Relaxed structures from a DFT study of Al on C's site in SiC (P63mc)

They can include metastable forms and reference structures, such as a clean host or a free molecule. Learned potentials proposed many of the starting structures, and made any amorphous part.

A periodic cell (AlC47Si48, charge +4, net moment 1 μB), relaxed in HSE06:
96
Lattice="0 0 10.0772 9.2335 5.3309 0 0 10.6619 0" pbc="T T T"
Si 6.133 5.317 0.002
Si 0.002 5.359 0.007
Si 3.104 10.649 0.009
C 1.545 2.67 1.922
C 3.08 5.335 1.877
C 6.144 5.324 1.881
C 1.535 7.996 1.875
C 4.613 7.999 1.87
C 7.682 7.996 1.911
C 3.083 10.657 1.888
C 6.154 10.657 1.874
C 9.232 10.669 1.887
C 4.62 13.327 1.878
C 7.694 13.32 1.871
C 9.226 15.98 1.911
Si 9.229 7.104 2.277
Si 4.605 4.436 2.508
Si 1.543 4.479 2.496
Si 3.074 7.112 2.497
Si 6.117 7.09 2.484
Si 1.558 9.757 2.49
Si 4.621 9.767 2.507
Si 7.69 9.798 2.488
Si 3.109 12.425 2.497
Si 6.155 12.433 2.497
Si 9.23 12.446 2.508
Si 7.658 15.077 2.486
C 4.607 4.438 4.407
C 1.566 4.527 4.386
C 3.07 7.127 4.394
C 6.072 7.078 4.379
C 1.551 9.764 4.387
C 4.609 9.772 4.407
C 7.694 9.793 4.385
C 3.148 12.425 4.388
C 6.159 12.418 4.394
C 9.227 12.436 4.407
C 7.619 15.034 4.378
Si 1.833 2.849 5.001
Si 0.007 5.342 5.038
Si 6.127 5.312 5.037
Si 3.108 5.375 5.036
Si 1.537 7.962 5.037
Si 4.556 8.013 5.035
Si 7.372 8.131 5.006
Si 3.084 10.663 5.038
Si 6.12 10.681 5.037
Si 4.662 13.332 5.036
Si 7.674 13.265 5.034
Si 9.175 15.66 4.997
Al 0.041 1.791 5.952
C 0.007 0.03 6.908
C 3.077 5.335 6.92
C 6.138 5.319 6.918
C 0.006 5.357 6.92
C 1.546 8.008 6.917
C 4.627 7.992 6.916
C 7.731 7.981 6.899
C 3.104 10.652 6.92
C 6.171 10.66 6.917
C 4.62 13.322 6.92
C 7.696 13.335 6.916
C 1.546 2.667 6.951
Si 3.123 3.578 7.578
Si 0.019 3.666 7.638
Si 1.552 6.235 7.565
Si 4.608 6.221 7.564
Si 7.611 6.165 7.624
Si 0.007 8.845 7.566
Si 3.09 8.877 7.564
Si 6.126 8.908 7.566
Si 1.646 11.505 7.64
Si 4.637 11.552 7.565
Si 7.696 11.563 7.564
Si 6.154 14.204 7.564
C 1.542 6.222 9.448
C 4.62 6.221 9.445
C 0.003 8.889 9.445
C 3.082 8.887 9.445
C 6.164 8.882 9.444
C 4.622 11.55 9.448
C 7.699 11.551 9.445
C 6.159 14.216 9.446
C 0.004 3.56 9.482
C 3.086 3.558 9.46
C 7.693 6.217 9.47
C 1.547 11.549 9.484
Si 1.557 2.676 10.068
Si 3.081 5.342 10.073
Si 1.548 7.995 10.07
Si 4.612 7.992 10.066
Si 7.685 8.001 10.06
Si -0.001 10.648 10.061
Si 6.16 10.67 10.068
Si 4.628 13.323 10.074
Si 7.689 13.323 10.067

A periodic cell (AlC47Si48, charge +3, net moment 2 μB), relaxed in HSE06:
96
Lattice="0 0 10.0772 9.2335 5.3309 0 0 10.6619 0" pbc="T T T"
Si 6.136 5.319 0.005
Si 0 5.354 0.004
Si 3.098 10.65 0.004
C 1.546 2.67 1.923
C 4.622 2.668 1.873
C 0 5.339 1.884
C 3.083 5.334 1.873
C 6.148 5.327 1.885
C 1.539 7.991 1.873
C 4.612 7.999 1.874
C 7.687 8 1.926
C 0 10.653 1.926
C 3.085 10.658 1.884
C 6.151 10.664 1.873
C 7.695 13.322 1.874
Si 0 1.777 2.345
Si 4.609 4.438 2.511
Si 1.545 4.479 2.496
Si 3.077 7.108 2.504
Si 6.12 7.095 2.499
Si 1.567 9.748 2.497
Si 4.622 9.769 2.511
Si 7.687 9.81 2.498
Si 3.113 12.425 2.496
Si 6.155 12.438 2.504
Si 9.232 12.446 2.511
Si 7.665 15.08 2.499
C 4.619 4.444 4.409
C 1.568 4.521 4.384
C -0.001 7.106 4.409
C 3.078 7.109 4.399
C 6.073 7.095 4.387
C 1.595 9.707 4.384
C 4.615 9.774 4.409
C 7.665 9.854 4.385
C 3.161 12.424 4.383
C 6.156 12.437 4.399
C 7.643 15.039 4.386
Si 1.813 2.823 4.968
Si 0 5.343 5.034
Si 6.147 5.326 5.036
Si 3.112 5.367 5.035
Si 1.552 7.948 5.036
Si 4.568 8.009 5.035
Si 7.424 8.155 4.972
Si 0.003 10.347 4.972
Si 3.089 10.656 5.034
Si 6.12 10.698 5.036
Si 4.665 13.339 5.035
Si 7.681 13.279 5.035
Al -0.001 1.776 5.852
C 0 0.018 6.927
C 1.521 2.655 6.923
C 0 5.348 6.921
C 3.072 5.33 6.92
C 6.141 5.322 6.921
C 1.541 8.002 6.921
C 4.62 7.991 6.921
C 7.711 7.987 6.927
C 3.093 10.653 6.92
C 6.162 10.66 6.921
C 4.613 13.323 6.92
C 7.692 13.332 6.92
Si 0 3.641 7.623
Si 3.103 3.568 7.564
Si 1.545 6.229 7.561
Si 4.607 6.219 7.562
Si 7.62 6.176 7.624
Si 0 8.858 7.566
Si 3.084 8.876 7.561
Si 6.133 8.898 7.566
Si 1.615 11.506 7.623
Si 4.629 11.55 7.561
Si 7.69 11.56 7.561
Si 6.151 14.206 7.561
C 6.157 3.555 9.446
C 1.54 6.22 9.446
C 4.619 6.22 9.446
C 3.079 8.886 9.446
C 4.618 11.551 9.446
C 7.696 11.55 9.446
C 0.001 3.558 9.479
C 3.078 3.554 9.453
C 7.693 6.218 9.48
C 0.001 8.887 9.454
C 6.158 8.884 9.455
C 1.543 11.549 9.479
Si 1.549 2.671 10.072
Si 3.079 5.339 10.069
Si 1.545 7.992 10.069
Si 4.61 7.993 10.07
Si 7.685 8.002 10.073
Si 0 10.651 10.073
Si 6.155 10.669 10.07
Si 4.624 13.324 10.069
Si 7.689 13.323 10.07

A periodic cell (AlC47Si48, charge +2, net moment 3 μB), relaxed in HSE06:
96
Lattice="0 0 10.0772 9.2335 5.3309 0 0 10.6619 0" pbc="T T T"
Si 0.001 5.331 -0.001
Si 3.089 5.342 0.003
Si 6.156 5.33 0
Si 1.545 7.982 0.003
Si 4.603 7.999 0.003
Si 3.079 10.661 -0.001
Si 6.147 10.673 0.003
Si 4.633 13.33 0.003
Si 7.691 13.313 0.003
C 1.579 2.688 1.83
C 7.654 8.019 1.829
C 0 10.614 1.829
C 4.625 2.669 1.887
C 0.001 5.326 1.893
C 3.086 5.335 1.887
C 6.16 5.332 1.894
C 1.539 7.987 1.886
C 4.61 8.001 1.887
C 3.075 10.664 1.893
C 6.148 10.665 1.886
C 7.695 13.318 1.887
Si 9.232 7.106 2.105
Si 4.619 4.443 2.516
Si 1.549 4.455 2.5
Si 0 7.104 2.516
Si 3.077 7.108 2.511
Si 6.138 7.11 2.501
Si 1.545 9.757 2.5
Si 4.614 9.774 2.515
Si 7.684 9.786 2.5
Si 3.094 12.44 2.5
Si 6.156 12.437 2.511
Si 7.688 15.088 2.501
Al 0.002 1.777 4.401
C 4.624 4.446 4.412
C 1.567 4.495 4.404
C 0 7.1 4.412
C 3.078 7.11 4.403
C 6.096 7.106 4.405
C 1.574 9.721 4.404
C 4.611 9.776 4.412
C 7.667 9.829 4.404
C 3.139 12.435 4.404
C 6.157 12.436 4.403
C 7.664 15.053 4.406
Si 0.001 5.337 5.047
Si 6.151 5.328 5.048
Si 3.116 5.367 5.042
Si 1.551 7.944 5.043
Si 4.566 8.011 5.041
Si 3.085 10.658 5.047
Si 6.117 10.698 5.042
Si 4.667 13.341 5.042
Si 7.683 13.275 5.041
Si 1.861 2.85 5.177
Si 7.379 8.181 5.174
Si 0.003 10.294 5.174
C 0.001 5.332 6.924
C 3.088 5.337 6.925
C 6.155 5.33 6.925
C 1.54 7.985 6.925
C 4.608 8.001 6.925
C 3.08 10.661 6.924
C 6.147 10.667 6.925
C 4.628 13.331 6.925
C 7.695 13.316 6.925
C 1.57 2.682 6.989
C 7.667 8.013 6.988
C 0.001 10.628 6.988
Si 0.002 3.575 7.563
Si 3.128 3.582 7.594
Si 1.546 6.213 7.565
Si 4.621 6.228 7.565
Si 7.678 6.209 7.563
Si 0.002 8.83 7.592
Si 3.071 8.883 7.565
Si 6.111 8.912 7.592
Si 1.559 11.539 7.563
Si 7.691 11.543 7.565
Si 4.616 11.558 7.565
Si 6.166 14.214 7.565
C 0.002 3.556 9.446
C 7.695 6.219 9.445
C 1.542 11.55 9.446
C 3.112 3.573 9.458
C 1.544 6.211 9.454
C 4.625 6.227 9.454
C 0.002 8.848 9.456
C 3.071 8.887 9.454
C 6.125 8.903 9.457
C 7.694 11.542 9.454
C 4.613 11.558 9.454
C 6.167 14.217 9.454
Si 1.569 2.682 10.016
Si 7.666 8.013 10.015
Si 0.001 10.627 10.015

A periodic cell (AlC47Si48, charge +1, net moment 2 μB), relaxed in HSE06:
96
Lattice="0 0 10.0772 9.2335 5.3309 0 0 10.6619 0" pbc="T T T"
Si 0.001 5.326 0
Si 3.092 5.34 0.003
Si 6.161 5.333 0.002
Si 1.542 7.98 0.005
Si 4.604 8.003 0.005
Si 3.075 10.664 0
Si 6.144 10.671 0.004
Si 4.632 13.334 0.003
Si 7.695 13.311 0.005
C 1.598 2.699 1.789
C 7.644 8.027 1.793
C 0.002 10.602 1.794
C 0.001 5.323 1.893
C 3.088 5.337 1.888
C 6.164 5.335 1.895
C 1.54 7.986 1.889
C 4.61 8.001 1.889
C 3.072 10.665 1.893
C 6.148 10.667 1.889
C 4.628 13.332 1.888
C 7.696 13.318 1.89
Si 0.006 1.78 2.157
Si 3.081 1.788 2.495
Si 1.551 4.439 2.495
Si 4.623 4.445 2.514
Si 0 7.1 2.515
Si 3.078 7.109 2.513
Si 6.154 7.119 2.498
Si 1.53 9.765 2.498
Si 4.611 9.776 2.515
Si 7.684 9.769 2.498
Si 6.157 12.438 2.513
Si 7.704 15.097 2.499
C 4.625 4.446 4.411
C 1.564 4.484 4.404
C -0.001 7.098 4.412
C 3.077 7.111 4.404
C 6.105 7.109 4.407
Al 9.23 7.105 4.357
C 1.565 9.728 4.406
C 4.609 9.777 4.412
C 7.668 9.816 4.406
C 3.128 12.438 4.404
C 6.158 12.435 4.404
C 7.671 15.059 4.408
Si -0.001 5.331 5.042
Si 6.156 5.33 5.042
Si 3.111 5.361 5.038
Si 1.547 7.953 5.04
Si 4.575 8.009 5.038
Si 3.078 10.66 5.042
Si 6.122 10.69 5.039
Si 4.66 13.339 5.038
Si 7.685 13.284 5.038
Si 1.829 2.832 5.192
Si 7.412 8.158 5.199
Si 0.001 10.336 5.199
C 0.001 5.329 6.922
C 3.088 5.338 6.921
C 6.157 5.33 6.923
C 1.54 7.983 6.924
C 4.606 8.001 6.923
C 3.077 10.662 6.922
C 6.145 10.668 6.923
C 4.629 13.331 6.921
C 7.694 13.314 6.923
C 1.578 2.687 7.007
C 7.652 8.02 7.017
C 0 10.611 7.017
Si 0 3.571 7.57
Si 3.13 3.583 7.593
Si 1.546 6.211 7.563
Si 4.622 6.229 7.563
Si 7.681 6.21 7.572
Si 0.001 8.826 7.598
Si 3.069 8.883 7.563
Si 6.107 8.913 7.598
Si 1.555 11.54 7.57
Si 7.689 11.541 7.563
Si 4.614 11.559 7.563
Si 6.167 14.214 7.563
C 0.003 3.557 9.444
C 3.122 3.579 9.448
C 7.694 6.218 9.446
C 1.544 11.549 9.444
C 1.546 6.208 9.454
C 4.626 6.229 9.454
C 0.002 8.835 9.453
C 3.068 8.886 9.454
C 6.115 8.91 9.452
C 7.692 11.539 9.454
C 4.612 11.56 9.454
C 6.17 14.217 9.454
Si 1.576 2.686 10.015
Si 7.661 8.016 10.017
Si 0.001 10.622 10.018

A periodic cell (AlC47Si48, charge -1), relaxed in HSE06:
96
Lattice="0 0 10.0772 9.2335 5.3309 0 0 10.6619 0" pbc="T T T"
Si 4.632 2.675 0.006
Si 0.001 5.32 0.002
Si 3.095 5.338 0.006
Si 6.166 5.336 0.002
Si 1.538 7.978 0.006
Si 4.604 8.007 0.006
Si 3.069 10.667 0.002
Si 6.14 10.669 0.006
Si 7.698 13.31 0.006
C 1.592 2.695 1.798
C 7.641 8.027 1.795
C 0 10.6 1.796
C 0 5.32 1.893
C 3.089 5.337 1.887
C 6.165 5.335 1.893
C 1.54 7.981 1.887
C 4.605 8.002 1.887
C 3.069 10.666 1.892
C 6.144 10.669 1.887
C 4.629 13.333 1.888
C 7.694 13.313 1.887
Si 9.231 7.106 2.214
Si 3.08 1.789 2.514
Si 1.552 4.437 2.514
Si 4.624 4.446 2.522
Si -0.001 7.097 2.522
Si 3.077 7.106 2.526
Si 6.151 7.121 2.514
Si 1.528 9.761 2.514
Si 4.607 9.777 2.522
Si 7.679 9.769 2.514
Si 6.155 12.438 2.526
Si 7.704 15.093 2.514
Al 0.001 1.777 4.418
C 4.629 4.449 4.414
C 1.593 4.521 4.408
C 0 7.093 4.413
C 3.08 7.106 4.412
C 6.061 7.117 4.408
C 1.584 9.681 4.407
C 4.605 9.78 4.413
C 7.637 9.857 4.407
C 3.175 12.444 4.408
C 6.157 12.44 4.412
C 7.655 15.018 4.408
Si 0 5.317 5.027
Si 6.17 5.338 5.027
Si 3.112 5.363 5.033
Si 1.552 7.947 5.033
Si 4.573 8.009 5.033
Si 3.067 10.667 5.028
Si 6.12 10.696 5.033
Si 4.664 13.34 5.033
Si 7.685 13.283 5.033
Si 1.779 2.802 5.145
Si 7.46 8.137 5.144
Si 0.006 10.387 5.144
C 0.001 5.325 6.919
C 3.095 5.34 6.925
C 6.161 5.333 6.919
C 1.54 7.977 6.926
C 4.602 8.005 6.926
C 3.074 10.664 6.919
C 6.14 10.671 6.926
C 4.634 13.336 6.925
C 7.696 13.309 6.926
C 1.595 2.697 7.017
C 7.641 8.028 7.017
C 0.001 10.598 7.016
Si 0.002 3.556 7.554
Si 3.122 3.578 7.587
Si 1.548 6.206 7.557
Si 4.626 6.231 7.557
Si 7.695 6.218 7.553
Si 0.002 8.836 7.587
Si 3.066 8.885 7.557
Si 6.116 8.909 7.587
Si 1.543 11.549 7.554
Si 7.69 11.538 7.557
Si 4.611 11.562 7.557
Si 6.171 14.216 7.557
C 0.002 3.557 9.442
C 7.695 6.219 9.441
C 1.543 11.549 9.442
C 3.127 3.581 9.453
C 1.546 6.205 9.454
C 4.628 6.232 9.454
C 0.003 8.831 9.452
C 3.065 8.887 9.454
C 6.111 8.913 9.452
C 7.691 11.537 9.453
C 4.609 11.562 9.454
C 6.173 14.219 9.454
Si 1.573 2.684 10.025
Si 7.662 8.016 10.024
Si 0.001 10.623 10.024

A periodic cell (AlC47Si48, net moment 1 μB), relaxed in HSE06:
96
Lattice="0 0 10.0772 9.2335 5.3309 0 0 10.6619 0" pbc="T T T"
Si 0.003 5.323 0.001
Si 3.096 5.34 0.006
Si 6.163 5.334 0.002
Si 1.541 7.981 0.006
Si 4.606 8.005 0.003
Si 3.073 10.667 0.001
Si 6.145 10.669 0.004
Si 4.635 13.336 0.007
Si 7.698 13.311 0.004
C 1.595 2.698 1.794
C 7.641 8.023 1.793
C 9.23 15.932 1.794
C 0.001 5.321 1.893
C 3.09 5.34 1.888
C 6.162 5.334 1.893
C 1.539 7.987 1.89
C 4.607 8.003 1.886
C 3.07 10.667 1.893
C 6.148 10.664 1.889
C 4.631 13.331 1.889
C 7.695 13.313 1.886
Si 0.001 1.777 2.182
Si 3.083 1.79 2.509
Si 1.554 4.441 2.51
Si 4.622 4.445 2.519
Si 3.077 7.111 2.519
Si 6.15 7.117 2.503
Si 1.524 9.77 2.505
Si 4.608 9.777 2.518
Si 7.685 9.762 2.502
Si 6.157 12.435 2.519
Si 9.232 12.429 2.519
Si 7.699 15.092 2.505
Al 0.036 1.789 4.383
C 4.621 4.445 4.412
C 1.594 4.528 4.407
C 3.074 7.127 4.408
C 6.067 7.103 4.405
C 1.543 9.742 4.409
C 4.603 9.778 4.412
C 7.672 9.793 4.409
C 3.167 12.446 4.407
C 6.163 12.42 4.408
C 9.231 12.425 4.413
C 7.639 15.017 4.406
Si 0.011 5.319 5.035
Si 6.15 5.324 5.035
Si 3.109 5.374 5.035
Si 1.538 7.967 5.037
Si 4.566 8.014 5.037
Si 3.068 10.677 5.035
Si 6.127 10.676 5.037
Si 4.663 13.332 5.035
Si 7.681 13.271 5.037
Si 1.794 2.825 5.162
Si 7.415 8.104 5.177
Si 9.176 15.703 5.175
C 0.004 5.326 6.921
C 3.095 5.344 6.924
C 6.158 5.331 6.921
C 1.541 7.984 6.924
C 4.607 8.005 6.925
C 3.076 10.665 6.92
C 6.147 10.666 6.923
C 4.637 13.333 6.924
C 7.697 13.31 6.925
C 1.601 2.7 7.023
C 7.655 8.015 7.01
C 9.231 15.94 7.015
Si 0.013 3.562 7.561
Si 3.13 3.582 7.592
Si 1.55 6.21 7.559
Si 4.624 6.231 7.561
Si 7.686 6.21 7.567
Si 0.003 8.833 7.592
Si 3.068 8.887 7.56
Si 6.115 8.91 7.591
Si 7.693 11.538 7.56
Si 1.551 11.553 7.559
Si 4.615 11.561 7.559
Si 6.17 14.213 7.561
C 0.004 3.557 9.443
C 7.693 6.217 9.445
C 6.118 8.91 9.449
C 1.544 11.55 9.443
C 3.131 3.583 9.454
C 1.548 6.208 9.454
C 4.629 6.232 9.454
C 0.004 8.835 9.451
C 3.068 8.888 9.454
C 7.694 11.538 9.454
C 4.613 11.561 9.454
C 6.174 14.218 9.454
Si 1.579 2.688 10.021
Si 7.665 8.014 10.02
Si 0.002 10.623 10.02

A periodic cell (AlC47Si48, charge +3), relaxed in HSE06:
96
Lattice="0 0 10.0772 9.2335 5.3309 0 0 10.6619 0" pbc="T T T"
Si 0.011 0.01 0.032
Si 6.14 5.322 0.011
Si 0.004 5.359 0.002
Si 1.551 7.999 0.002
Si 7.71 8 0.031
Si 3.104 10.651 0.002
Si 6.165 10.67 0.001
C 1.621 2.714 1.845
C 0.005 5.349 1.879
C 6.163 5.335 1.888
C 3.108 5.356 1.853
C 1.549 8.007 1.886
C 4.635 8.006 1.878
C 3.096 10.657 1.879
C 6.169 10.665 1.885
C 4.653 13.341 1.853
C 7.711 13.338 1.879
C 0.021 0.04 1.958
C 7.739 7.996 1.955
Si 0.124 1.852 2.485
Si 4.622 4.446 2.501
Si 7.687 4.442 2.503
Si 1.57 4.51 2.455
Si 0.007 7.122 2.511
Si 3.091 7.124 2.499
Si 6.151 7.102 2.501
Si 1.559 9.775 2.509
Si 4.632 9.773 2.511
Si 7.705 9.791 2.507
Si 3.15 12.434 2.455
Si 6.175 12.443 2.499
C 1.566 4.533 4.348
C 3.163 12.419 4.348
C 4.601 4.434 4.4
C 3.055 7.125 4.396
C 6.038 7.068 4.389
C 1.529 9.777 4.405
C 4.601 9.766 4.411
C 7.693 9.762 4.404
C 6.154 12.408 4.396
C 9.218 12.43 4.411
C 7.6 15.017 4.39
Si 1.676 2.751 4.682
Si 0.006 5.327 5.03
Si 6.117 5.307 5.038
Si 3.091 5.361 5.018
Si 1.522 7.968 5.043
Si 4.544 8.007 5.04
Si 7.356 8.082 5.046
Si 3.075 10.67 5.03
Si 6.12 10.664 5.042
Si 4.646 13.324 5.018
Si 7.665 13.259 5.041
Si 9.135 15.66 5.048
Al 9.217 7.093 5.97
C 1.487 2.635 6.866
C -0.001 5.348 6.917
C 3.063 5.331 6.9
C 6.132 5.316 6.923
C 1.533 8.006 6.926
C 4.615 7.99 6.926
C 3.093 10.651 6.917
C 6.162 10.651 6.925
C 4.609 13.313 6.9
C 7.688 13.327 6.926
C 9.224 5.326 6.959
C 7.691 7.986 6.953
Si 3.087 3.558 7.506
Si 1.543 6.229 7.558
Si 4.598 6.214 7.559
Si 3.081 8.875 7.564
Si 6.121 8.899 7.592
Si 9.232 8.98 7.627
Si 1.621 11.497 7.63
Si 4.628 11.547 7.558
Si 7.688 11.556 7.564
Si 6.142 14.2 7.559
Si 9.23 14.176 7.595
Si 7.6 6.161 7.659
C 3.088 3.559 9.398
C 6.166 3.559 9.441
C 1.544 6.227 9.444
C 4.627 6.224 9.44
C 3.086 8.886 9.447
C 4.627 11.55 9.444
C 7.7 11.556 9.447
C 0.011 3.562 9.476
C 7.698 6.221 9.5
C 0.007 8.898 9.476
C 6.173 8.882 9.473
C 1.552 11.555 9.478
Si 1.575 2.687 10.049
Si 3.088 5.34 10.047
Si 4.63 13.331 10.047
Si 4.62 7.995 10.075
Si 7.695 13.33 10.076

A periodic cell (AlC47Si48, charge +2, net moment 1 μB), relaxed in HSE06:
96
Lattice="0 0 10.0772 9.2335 5.3309 0 0 10.6619 0" pbc="T T T"
Si 6.159 5.326 -0.001
Si 1.546 7.979 0.003
Si 4.607 7.997 0.001
Si 6.15 10.666 0.003
Si 7.696 13.307 0.001
C 1.607 2.7 1.782
C 7.658 8.015 1.803
C 0.001 10.607 1.8
C 0.005 5.32 1.89
C 3.094 5.337 1.882
C 6.164 5.329 1.892
C 1.542 7.988 1.89
C 4.617 7.998 1.886
C 3.075 10.662 1.89
C 6.156 10.658 1.889
C 4.634 13.328 1.883
C 7.7 13.314 1.885
Si 0.029 1.785 2.135
Si 3.092 1.785 2.483
Si 1.559 4.445 2.483
Si 4.624 4.441 2.508
Si 0.003 7.098 2.509
Si 3.083 7.111 2.503
Si 6.156 7.109 2.49
Si 1.53 9.77 2.488
Si 4.614 9.772 2.509
Si 7.694 9.759 2.489
Si 6.163 12.43 2.503
Si 7.7 15.09 2.49
Al 0.045 1.761 4.349
C 4.618 4.439 4.406
C 1.573 4.499 4.394
C 3.076 7.129 4.397
C 6.111 7.091 4.403
C 1.527 9.784 4.403
C 4.604 9.77 4.408
C 7.705 9.754 4.403
C 3.127 12.436 4.395
C 6.163 12.408 4.397
C 9.23 12.424 4.408
C 7.647 15.041 4.401
Si 0.01 5.326 5.045
Si 6.14 5.313 5.046
Si 3.113 5.373 5.035
Si 1.533 7.96 5.042
Si 4.569 8.011 5.041
Si 3.076 10.666 5.045
Si 6.122 10.665 5.043
Si 4.665 13.329 5.035
Si 7.679 13.261 5.039
Si 1.868 2.869 5.181
Si 7.37 8.13 5.226
Si 9.17 15.62 5.223
C 0.003 5.326 6.92
C 3.089 5.337 6.915
C 6.154 5.323 6.922
C 1.54 7.984 6.921
C 4.61 7.997 6.921
C 3.079 10.658 6.92
C 6.151 10.657 6.921
C 4.631 13.324 6.915
C 7.695 13.308 6.921
C 1.571 2.679 6.986
C 7.663 8.003 7.014
C 9.227 15.946 7.013
Si 0.006 3.571 7.569
Si 3.136 3.581 7.585
Si 1.548 6.209 7.562
Si 4.622 6.223 7.563
Si 7.672 6.198 7.583
Si 0.001 8.816 7.602
Si 3.071 8.88 7.563
Si 6.106 8.909 7.602
Si 1.56 11.536 7.565
Si 7.693 11.536 7.564
Si 4.617 11.553 7.562
Si 6.167 14.207 7.563
C 0.007 3.552 9.441
C 3.124 3.574 9.439
C 7.693 6.212 9.449
C 1.546 11.547 9.439
C 1.548 6.207 9.451
C 4.629 6.225 9.451
C 0.005 8.836 9.453
C 3.072 8.883 9.452
C 6.125 8.901 9.454
C 7.696 11.535 9.452
C 4.617 11.553 9.451
C 6.173 14.212 9.451
Si 1.583 2.684 10.004
Si 7.669 8.008 10.015
Si 0.002 10.621 10.014
Si 0.005 5.324 10.073
Si 3.095 5.338 10.074
Si 3.079 10.659 10.072
Si 4.637 13.328 10.074

A periodic cell (AlC47Si48, charge +5), relaxed in DD-RSH-CAM:
96
Lattice="0 0 10.0772 9.2335 5.3309 0 0 10.6619 0" pbc="T T T"
Si 6.129 5.315 0.007
Si 0.001 5.362 0.006
Si 3.105 10.647 0.006
C 1.548 2.671 1.905
C 4.618 2.667 1.875
C 0 5.34 1.886
C 3.08 5.331 1.875
C 6.148 5.326 1.888
C 1.537 7.995 1.874
C 4.616 7.998 1.875
C 7.684 8.002 1.907
C -0.001 10.65 1.907
C 3.085 10.658 1.886
C 6.154 10.661 1.874
C 7.695 13.325 1.875
Si 9.232 7.107 2.241
Si 4.607 4.437 2.503
Si 1.541 4.472 2.482
Si 3.076 7.109 2.489
Si 6.125 7.094 2.484
Si 1.563 9.755 2.482
Si 4.624 9.768 2.503
Si 7.691 9.804 2.482
Si 3.104 12.426 2.482
Si 6.155 12.437 2.489
Si 9.232 12.448 2.503
Si 7.668 15.085 2.484
C 4.616 4.442 4.405
C 1.543 4.492 4.381
C 3.076 7.113 4.389
C 6.109 7.086 4.384
C 1.583 9.747 4.381
C 4.618 9.772 4.405
C 7.693 9.825 4.382
C 3.122 12.416 4.381
C 6.157 12.433 4.388
C 9.232 12.441 4.406
C 7.653 15.074 4.384
Si 1.885 2.865 5.036
Si 6.138 5.32 5.043
Si 0.001 5.354 5.042
Si 3.116 5.369 5.036
Si 1.55 7.946 5.038
Si 4.563 8.011 5.035
Si 7.356 8.193 5.03
Si 0.001 10.27 5.031
Si 3.098 10.651 5.041
Si 6.117 10.698 5.038
Si 4.667 13.341 5.036
Si 7.68 13.273 5.035
Al 9.232 7.108 6.021
C -0.001 0.02 6.909
C 1.523 2.656 6.908
C 3.07 5.332 6.915
C 6.128 5.314 6.92
C 0.001 5.363 6.918
C 1.544 8.005 6.916
C 4.62 7.988 6.915
C 7.712 7.986 6.91
C 3.106 10.646 6.918
C 6.166 10.662 6.916
C 4.614 13.319 6.915
C 7.689 13.333 6.915
Si 3.134 3.586 7.577
Si 0.001 3.681 7.639
Si 1.548 6.234 7.568
Si 4.603 6.22 7.568
Si 7.585 6.156 7.641
Si 0 8.825 7.576
Si 3.087 8.872 7.567
Si 6.105 8.914 7.575
Si 1.65 11.487 7.639
Si 4.634 11.55 7.568
Si 7.688 11.564 7.567
Si 6.149 14.202 7.568
C 3.078 3.554 9.448
C 6.155 3.554 9.447
C 1.54 6.222 9.447
C 4.617 6.219 9.447
C 0.001 8.887 9.447
C 3.081 8.885 9.447
C 6.158 8.884 9.447
C 4.62 11.55 9.447
C 7.697 11.553 9.447
C 0.002 3.561 9.476
C 7.69 6.216 9.476
C 1.546 11.547 9.475
Si 1.553 2.674 10.055
Si 3.077 5.342 10.07
Si 1.549 7.993 10.069
Si 4.609 7.99 10.07
Si 7.68 8.004 10.056
Si 0 10.645 10.056
Si 6.158 10.672 10.069
Si 4.626 13.32 10.07
Si 7.685 13.324 10.07

A periodic cell (AlC47Si48, charge +4, net moment 1 μB), relaxed in DD-RSH-CAM:
96
Lattice="0 0 10.0772 9.2335 5.3309 0 0 10.6619 0" pbc="T T T"
Si 6.133 5.317 0.001
Si 0.002 5.359 0.007
Si 3.104 10.649 0.008
C 1.546 2.671 1.921
C 3.08 5.335 1.877
C 6.144 5.324 1.881
C 1.535 7.996 1.875
C 4.613 7.999 1.87
C 7.681 7.996 1.911
C 3.083 10.657 1.888
C 6.154 10.657 1.874
C 9.232 10.669 1.887
C 4.62 13.327 1.877
C 7.694 13.32 1.871
C 9.226 15.979 1.911
Si 9.23 7.104 2.277
Si 4.605 4.436 2.508
Si 1.543 4.479 2.496
Si 3.074 7.112 2.497
Si 6.117 7.091 2.484
Si 1.558 9.757 2.49
Si 4.621 9.767 2.507
Si 7.69 9.798 2.488
Si 3.109 12.425 2.497
Si 6.155 12.433 2.497
Si 9.23 12.446 2.508
Si 7.658 15.077 2.486
C 4.607 4.439 4.407
C 1.566 4.528 4.385
C 3.07 7.127 4.394
C 6.072 7.078 4.378
C 1.553 9.764 4.386
C 4.609 9.772 4.407
C 7.695 9.794 4.385
C 3.149 12.424 4.387
C 6.159 12.418 4.394
C 9.227 12.436 4.407
C 7.618 15.034 4.378
Si 1.832 2.848 5
Si 0.007 5.342 5.038
Si 6.127 5.312 5.037
Si 3.108 5.375 5.036
Si 1.537 7.962 5.037
Si 4.556 8.013 5.035
Si 7.372 8.131 5.006
Si 3.084 10.663 5.038
Si 6.12 10.681 5.037
Si 4.662 13.332 5.036
Si 7.675 13.265 5.034
Si 9.176 15.659 4.998
Al 0.04 1.791 5.956
C 0.007 0.03 6.91
C 3.076 5.336 6.92
C 6.138 5.319 6.918
C 0.006 5.357 6.92
C 1.546 8.008 6.917
C 4.627 7.992 6.916
C 7.731 7.982 6.901
C 3.105 10.652 6.92
C 6.171 10.66 6.917
C 4.62 13.322 6.92
C 7.696 13.335 6.916
C 1.545 2.667 6.952
Si 3.123 3.578 7.577
Si 0.019 3.666 7.638
Si 1.552 6.235 7.565
Si 4.608 6.221 7.564
Si 7.61 6.165 7.623
Si 0.007 8.845 7.566
Si 3.09 8.877 7.564
Si 6.125 8.909 7.566
Si 1.646 11.505 7.64
Si 4.637 11.552 7.565
Si 7.696 11.563 7.564
Si 6.153 14.204 7.564
C 1.542 6.222 9.448
C 4.62 6.221 9.445
C 0.003 8.888 9.446
C 3.082 8.887 9.446
C 6.163 8.883 9.444
C 4.622 11.55 9.448
C 7.699 11.552 9.445
C 6.159 14.216 9.446
C 0.004 3.56 9.482
C 3.087 3.558 9.46
C 7.693 6.217 9.47
C 1.547 11.549 9.485
Si 1.557 2.676 10.067
Si 3.081 5.342 10.073
Si 1.548 7.995 10.069
Si 4.612 7.992 10.066
Si 7.685 8.001 10.059
Si -0.001 10.648 10.06
Si 6.16 10.67 10.068
Si 4.628 13.323 10.074
Si 7.689 13.323 10.067
